Relaxed structures: Rb2OsO2F4

Shear strain was applied to Rb2OsO2F4 between [010] and [100]. The strain is the decrease of the right angle between them, in hundredths of a radian. Indices refer to the conventional cell of the ordered crystal (C2/m). On the hexagonal axes of the simpler crystal in which O and F aren't told apart, [010] is of the type <11-20> and [100] is of the type <10-10>. Only the atoms relaxed in the strained cells.

Rb2OsO2F4 (C2/m), relaxed in r2SCAN-L (VASP):
{"group": "C2/m", "cell": {"a": 10.062, "b": 6.118, "c": 4.735, "beta": 90.75}, "sites": [["F", "8j", 0.0865, 0.2433, 0.7861], ["O", "4i", 0.1355, 0, 0.2361], ["Os", "2a", 0, 0, 0], ["Rb", "4i", 0.1628, 0.5, 0.2968]]}

Rb2OsO2F4 (C2/m), +0.75% shear strain between [010] and [100], relaxed in r2SCAN (our DFT code):
{"group": "P-1", "cell": {"a": 4.769, "b": 5.889, "c": 5.928, "alpha": 62.34, "beta": 89.21, "gamma": 89.22}, "sites": [["F", "2i", 0.2119, 0.3256, 0.8446], ["F", "2i", 0.2121, 0.8447, 0.3235], ["O", "2i", 0.2311, 0.8651, 0.8663], ["Os", "1a", 0, 0, 0], ["Rb", "2i", 0.2981, 0.3361, 0.337]]}

Rb2OsO2F4 (C2/m), +0.75% shear strain between [010] and [100], relaxed in PBEsol (our DFT code):
{"group": "P-1", "cell": {"a": 4.805, "b": 5.872, "c": 5.911, "alpha": 62.44, "beta": 88.67, "gamma": 88.68}, "sites": [["F", "2i", 0.2074, 0.3263, 0.8452], ["F", "2i", 0.2076, 0.8452, 0.3242], ["O", "2i", 0.235, 0.8649, 0.866], ["Os", "1a", 0, 0, 0], ["Rb", "2i", 0.2967, 0.3359, 0.3363]]}

Rb2OsO2F4 (C2/m), +0.75% shear strain between [010] and [100], relaxed in r2SCAN+D3(BJ)-ATM (our DFT code):
{"group": "P-1", "cell": {"a": 4.735, "b": 5.862, "c": 5.901, "alpha": 62.36, "beta": 89.3, "gamma": 89.31}, "sites": [["F", "2i", 0.2136, 0.3269, 0.8438], ["F", "2i", 0.2137, 0.8438, 0.3248], ["O", "2i", 0.2319, 0.8644, 0.8656], ["Os", "1a", 0, 0, 0], ["Rb", "2i", 0.2975, 0.3361, 0.3371]]}

Rb2OsO2F4 (C2/m), +0.75% shear strain between [010] and [100], relaxed in r2SCAN-L (VASP):
{"group": "P-1", "cell": {"a": 4.735, "b": 5.868, "c": 5.907, "alpha": 62.61, "beta": 89.37, "gamma": 89.37}, "sites": [["F", "2i", 0.2138, 0.3309, 0.8432], ["F", "2i", 0.214, 0.8432, 0.3288], ["O", "2i", 0.236, 0.864, 0.8651], ["Os", "1a", 0, 0, 0], ["Rb", "2i", 0.2968, 0.3367, 0.3377]]}

Rb2OsO2F4 (C2/m), +1.5% shear strain between [010] and [100], relaxed in r2SCAN (our DFT code):
{"group": "P-1", "cell": {"a": 4.769, "b": 5.87, "c": 5.948, "alpha": 62.34, "beta": 89.21, "gamma": 89.22}, "sites": [["F", "2i", 0.2118, 0.3267, 0.8446], ["F", "2i", 0.2121, 0.8447, 0.3225], ["O", "2i", 0.2311, 0.8645, 0.8669], ["Os", "1a", 0, 0, 0], ["Rb", "2i", 0.2981, 0.3357, 0.3374]]}

Rb2OsO2F4 (C2/m), +1.5% shear strain between [010] and [100], relaxed in PBEsol (our DFT code):
{"group": "P-1", "cell": {"a": 4.805, "b": 5.852, "c": 5.93, "alpha": 62.44, "beta": 88.67, "gamma": 88.68}, "sites": [["F", "2i", 0.2072, 0.3274, 0.8452], ["F", "2i", 0.2076, 0.8452, 0.3231], ["O", "2i", 0.235, 0.8644, 0.8665], ["Os", "1a", 0, 0, 0], ["Rb", "2i", 0.2968, 0.3356, 0.3365]]}

Rb2OsO2F4 (C2/m), +1.5% shear strain between [010] and [100], relaxed in r2SCAN+D3(BJ)-ATM (our DFT code):
{"group": "P-1", "cell": {"a": 4.735, "b": 5.843, "c": 5.921, "alpha": 62.35, "beta": 89.3, "gamma": 89.31}, "sites": [["F", "2i", 0.2135, 0.3279, 0.8438], ["F", "2i", 0.2137, 0.8438, 0.3238], ["O", "2i", 0.2319, 0.8638, 0.8662], ["Os", "1a", 0, 0, 0], ["Rb", "2i", 0.2975, 0.3355, 0.3376]]}

Rb2OsO2F4 (C2/m), +1.5% shear strain between [010] and [100], relaxed in r2SCAN-L (VASP):
{"group": "P-1", "cell": {"a": 4.735, "b": 5.848, "c": 5.927, "alpha": 62.61, "beta": 89.37, "gamma": 89.38}, "sites": [["F", "2i", 0.2138, 0.332, 0.8432], ["F", "2i", 0.214, 0.8433, 0.3278], ["O", "2i", 0.2361, 0.8634, 0.8657], ["Os", "1a", 0, 0, 0], ["Rb", "2i", 0.2968, 0.3362, 0.3382]]}

Rb2OsO2F4 (C2/m), +2.25% shear strain between [010] and [100], relaxed in r2SCAN (our DFT code):
{"group": "P-1", "cell": {"a": 4.769, "b": 5.85, "c": 5.968, "alpha": 62.34, "beta": 89.21, "gamma": 89.22}, "sites": [["F", "2i", 0.2117, 0.3278, 0.8446], ["F", "2i", 0.2121, 0.8447, 0.3215], ["O", "2i", 0.2312, 0.864, 0.8675], ["Os", "1a", 0, 0, 0], ["Rb", "2i", 0.2982, 0.3352, 0.3378]]}

Rb2OsO2F4 (C2/m), +2.25% shear strain between [010] and [100], relaxed in PBEsol (our DFT code):
{"group": "P-1", "cell": {"a": 4.805, "b": 5.832, "c": 5.95, "alpha": 62.44, "beta": 88.67, "gamma": 88.68}, "sites": [["F", "2i", 0.207, 0.3286, 0.8453], ["F", "2i", 0.2076, 0.8453, 0.3221], ["O", "2i", 0.2352, 0.8639, 0.8671], ["Os", "1a", 0, 0, 0], ["Rb", "2i", 0.2968, 0.3353, 0.3367]]}

Rb2OsO2F4 (C2/m), +2.25% shear strain between [010] and [100], relaxed in r2SCAN+D3(BJ)-ATM (our DFT code):
{"group": "P-1", "cell": {"a": 4.735, "b": 5.823, "c": 5.941, "alpha": 62.35, "beta": 89.3, "gamma": 89.31}, "sites": [["F", "2i", 0.2134, 0.329, 0.8438], ["F", "2i", 0.2137, 0.8438, 0.3228], ["O", "2i", 0.232, 0.8633, 0.8668], ["Os", "1a", 0, 0, 0], ["Rb", "2i", 0.2976, 0.335, 0.3381]]}

Rb2OsO2F4 (C2/m), +2.25% shear strain between [010] and [100], relaxed in r2SCAN-L (VASP):
{"group": "P-1", "cell": {"a": 4.735, "b": 5.829, "c": 5.946, "alpha": 62.61, "beta": 89.37, "gamma": 89.38}, "sites": [["F", "2i", 0.2137, 0.333, 0.8432], ["F", "2i", 0.2139, 0.8433, 0.3268], ["O", "2i", 0.2362, 0.8629, 0.8663], ["Os", "1a", 0, 0, 0], ["Rb", "2i", 0.2969, 0.3357, 0.3386]]}
